Relaxed point defects in VZn3Ni4 (I4/mmm)

Each is one defect in a periodic cell, named by the atoms that it adds and removes. Nearby atoms may have rearranged, and its site needn't be the most stable one. Unless it was free, the lattice is the bulk crystal's, which may come from another functional.

One V vacancy (Ni32V7Zn24, net moment 17.9 μB), relaxed in r2SCAN:
63
Lattice="5.5902 5.5902 -6.0563 5.5902 5.5902 6.0563 5.5902 -5.5902 6.0563" pbc="T T T"
Ni 4.214 4.214 -4.494
Ni 6.967 4.214 -4.494
Ni 6.967 6.967 -4.494
V 2.795 2.795 -3.028
Zn 5.59 2.786 -2.99
Zn 5.59 5.59 -2.963
Zn 8.394 5.59 -2.99
Ni 4.174 4.174 -1.488
Ni 7.007 4.174 -1.488
Ni 7.007 7.007 -1.488
Zn 2.716 0 0
V 5.59 0 0
Zn 8.464 0 0
Zn 2.758 2.758 0
Zn 5.59 2.772 0
Zn 8.422 2.758 0
V 5.59 5.59 0
Zn 8.409 5.59 0
Zn 8.422 8.422 0
Ni 4.166 -1.376 1.506
Ni 7.015 -1.376 1.506
Ni 4.166 1.376 1.506
Ni 7.015 1.376 1.506
Ni 4.174 4.174 1.488
Ni 7.007 4.174 1.488
Ni 9.805 4.166 1.506
Ni 12.556 4.166 1.506
Ni 7.007 7.007 1.488
Ni 9.805 7.015 1.506
Ni 12.556 7.015 1.506
Ni 9.804 1.377 1.562
V 2.795 -2.795 3.028
Zn 5.59 0 3.028
V 2.795 2.795 3.028
Zn 5.59 2.786 2.99
V 8.385 2.795 3.028
Zn 5.59 5.59 2.963
Zn 8.394 5.59 2.99
Zn 11.18 5.59 3.028
Zn 8.377 0 3.067
Zn 11.18 2.804 3.067
Ni 4.214 4.214 4.494
Ni 6.967 4.214 4.494
Ni 6.967 6.967 4.494
Ni 4.215 -1.425 4.55
Ni 6.966 -1.425 4.55
Ni 4.215 1.425 4.55
Ni 6.966 1.425 4.55
Ni 9.764 1.416 4.568
Ni 9.756 4.215 4.55
Ni 12.605 4.215 4.55
Ni 9.756 6.966 4.55
Ni 12.605 6.966 4.55
Zn 5.59 -2.874 6.056
V 5.59 0 6.056
Zn 8.362 0 6.056
Zn 8.349 2.832 6.056
Zn 11.18 2.818 6.056
Zn 5.59 2.874 6.056
Ni 9.764 1.416 7.544
Zn 8.377 0 9.046
Zn 11.18 2.804 9.046
Ni 9.804 1.377 10.55

One Ni vacancy (Ni31V8Zn24, net moment 21.9 μB), relaxed in r2SCAN:
63
Lattice="5.5902 5.5902 -6.0563 5.5902 5.5902 6.0563 5.5902 -5.5902 6.0563" pbc="T T T"
V 5.596 5.596 -6.014
Ni 4.193 4.193 -4.516
Zn 5.633 5.633 -3.095
V 2.787 2.787 -3.009
Zn 5.576 2.78 -3.008
Ni 6.989 4.225 -1.554
Ni 4.161 1.396 -1.474
Ni 6.989 1.397 -1.514
Ni 9.803 1.421 -1.481
Ni 4.193 4.193 -1.514
Ni 7 7 -1.514
V 5.587 -0.001 0
Zn 5.605 2.81 -0.02
Zn 8.369 2.816 -0.012
V 5.598 5.598 -0.019
Zn 8.387 5.587 0
V 11.18 5.587 0
Zn 8.389 8.389 -0.005
Zn 11.16 8.37 -0.019
Zn 2.767 0.042 0.081
Zn 2.752 2.752 0.067
Zn 11.222 2.767 0.081
Ni 4.187 -1.391 1.514
Ni 4.271 1.418 1.534
Ni 6.988 1.398 1.514
Ni 9.705 1.377 1.495
Ni 4.193 4.193 1.487
Ni 6.985 4.199 1.517
Ni 9.789 4.187 1.514
Ni 6.988 6.988 1.514
Ni 9.776 6.991 1.511
Ni 12.557 9.705 1.495
Zn 2.753 0.028 2.948
Zn 11.208 2.753 2.948
V 2.796 -2.792 3.028
Zn 5.589 -2.792 3.029
Zn 5.606 -0.021 3.041
Zn 8.37 -0.015 3.048
V 2.789 2.789 2.986
Zn 5.605 2.816 3.047
V 8.389 2.796 3.028
Zn 5.587 5.587 3.033
Zn 8.388 5.589 3.029
Zn 11.16 5.606 3.041
Ni 4.193 -1.398 4.542
Ni 4.172 1.374 4.509
Ni 6.987 1.398 4.542
Ni 9.815 1.399 4.502
Ni 4.193 4.193 4.542
Ni 9.783 4.193 4.542
Ni 12.555 4.172 4.509
Ni 6.976 6.976 4.542
Ni 6.986 -1.43 4.582
Ni 7.011 4.213 4.576
Zn 8.4 0.015 6.036
Zn 8.406 2.779 6.044
Zn 13.96 5.569 6.038
Zn 11.178 2.797 6.056
Ni 7.008 -1.32 7.59
Ni 6.988 1.398 7.57
Ni 9.789 1.394 7.573
Ni 12.581 4.186 7.568
Zn 8.406 0.015 9.103

One Zn vacancy (Ni32V8Zn23, net moment 15.9 μB), relaxed in r2SCAN:
63
Lattice="5.5902 5.5902 -6.0563 5.5902 5.5902 6.0563 5.5902 -5.5902 6.0563" pbc="T T T"
Zn 5.59 2.869 -3
Ni 7.001 4.315 -1.551
Ni 4.18 1.498 -1.48
Ni 7 1.498 -1.48
Ni 7.019 7.019 -1.516
Ni 9.834 1.553 -1.428
Zn 2.765 0.08 0
V 5.59 0.068 0
Zn 8.416 0.08 0
Zn 5.59 2.919 0
Zn 8.39 2.954 0
Zn 8.462 5.652 0
Zn 8.431 8.383 0
Ni 9.834 1.553 1.427
Ni 4.18 1.498 1.479
Ni 7 1.498 1.479
Ni 7.001 4.315 1.55
Ni 7.019 7.019 1.515
Ni 9.81 9.804 1.486
Ni 12.55 9.804 1.486
Ni 9.81 4.305 1.572
Ni 12.551 4.305 1.572
Ni 9.796 7.006 1.589
Ni 12.564 7.006 1.589
Zn 2.765 0.08 2.935
Zn 5.59 0.056 2.929
Zn 8.415 0.08 2.935
V 2.795 -2.733 3.024
Zn 5.59 -2.728 2.991
V 8.386 -2.733 3.024
Zn 11.18 0.102 2.971
Zn 5.59 2.869 2.999
V 8.385 2.857 3.031
V 13.976 2.857 3.031
Zn 11.18 2.863 3.064
Zn 11.18 5.647 3.126
Zn 8.355 5.67 3.121
Zn 14.006 5.67 3.121
Ni 4.22 -1.285 4.483
Ni 6.961 -1.285 4.483
Ni 9.769 -1.275 4.506
Ni 4.206 1.416 4.467
Ni 6.974 1.416 4.467
Ni 9.751 1.429 4.541
Ni 6.937 -4.037 4.628
Ni 4.22 4.214 4.57
Ni 6.96 4.214 4.57
Ni 9.749 4.231 4.591
Ni 12.612 4.231 4.591
V 5.59 -5.544 6.056
Zn 8.381 -2.637 6.056
V 5.59 -2.528 6.056
Zn 8.309 0.061 6.056
V 11.18 0.07 6.056
Zn 5.59 2.733 6.056
Zn 8.34 2.793 6.056
Zn 11.18 2.823 6.056
Ni 6.937 -4.037 7.484
Ni 9.749 4.231 7.52
Ni 12.612 4.231 7.52
Ni 9.769 -1.275 7.606
Ni 9.751 1.429 7.571
Zn 11.18 0.102 9.141
